CdCu4S5 (I-4)

CdCu4S5 was derived from MnCu4S5 (I-4; itself a constructed crystal) by replacing Mn by Cd.

How was it computed?
We optimised the atoms and lattice with plane-wave r2SCAN in VASP, keeping the symmetry. We then ran the hybrid HSE06 (VASP) on the result. For comparison we relaxed it with PBEsol (GPAW) and the machine-learned potential MACE-MPA-0.

Computing times, on virtual CPUs of a shared Intel Xeon server
Method | k-points | One run
r2SCAN (VASP) | 7×7×7 | not given
r2SCAN (GPAW) | 7×7×7 | 6 min on 8 CPUs
PBEsol (GPAW) | 7×7×7 | 2.7 min on 6 CPUs
HSE06 (VASP) | 6×6×6 | not given
MACE-MPA-0 | n/a | under 1 s on 1 CPU
PBEsol+DMFT (w2dynamics) | 8×8×8 | not given
One run is the wall time to compute the 10-atom cell from scratch, at fixed geometry with those k-points, plus any analysis of its bands, orbitals and charges, which differs between methods. HSE06 (VASP) takes its exact exchange from every second k-point along each axis. DMFT's k-points and times are for primitive cells, which can have fewer atoms, and one run covers its bands and all the iterations of its loop.

The formation energy's elemental references include the S8 molecule. HSE06 tends to make a metal's bands too wide and its moments too large, so a GGA is often nearer to measurement. The density of states is a broadened average over interpolated bands, and can be 20% or more from the value at the Fermi level itself.

Where are the atoms?
data_CdCu4S5
_symmetry_space_group_name_H-M 'I-4'
_symmetry_Int_Tables_number 82
_cell_length_a 8.358
_cell_length_b 8.358
_cell_length_c 5.333
_cell_angle_alpha 90
_cell_angle_beta 90
_cell_angle_gamma 90
loop_
_atom_site_label
_atom_site_fract_x
_atom_site_fract_y
_atom_site_fract_z
S1 0.5 0 0.25
S2 0.2814 0.3883 0.2226
Cd1 0 0 0
Cu1 0.4021 0.1946 0.0043

What is known of its stability?
At 0 K, MACE-MPA-0 finds no imaginary vibration in a supercell of 80 atoms.

What does the calculation predict?
Formation energy (eV/atom): r2SCAN gives −0.350, PBEsol gives −0.273, MACE-MPA-0 gives −0.248
Volume per atom (Å³): r2SCAN gives 18.63, PBEsol gives 18.30, MACE-MPA-0 gives 19.34
Bulk modulus (GPa): MACE-MPA-0 gives 70
Density of states at E_F (states/eV per atom): r2SCAN gives 0.72, HSE06 gives 0.50, PBEsol gives 0.72

It has no band gap in r2SCAN, and the states at the Fermi level are mainly Cu d and S p. It has none in HSE06 either. Dynamical mean-field theory (PBEsol+DMFT in w2dynamics; U = 9.4 eV and J = 0.98 eV on Cu d; a static U of 3 eV on S p) describes the paramagnet at 600 K. Such results depend on U and J, and some true Mott insulators stay metals. The paramagnet is a Fermi liquid. It has a mass enhancement of 1.0 and no large unscreened d moment.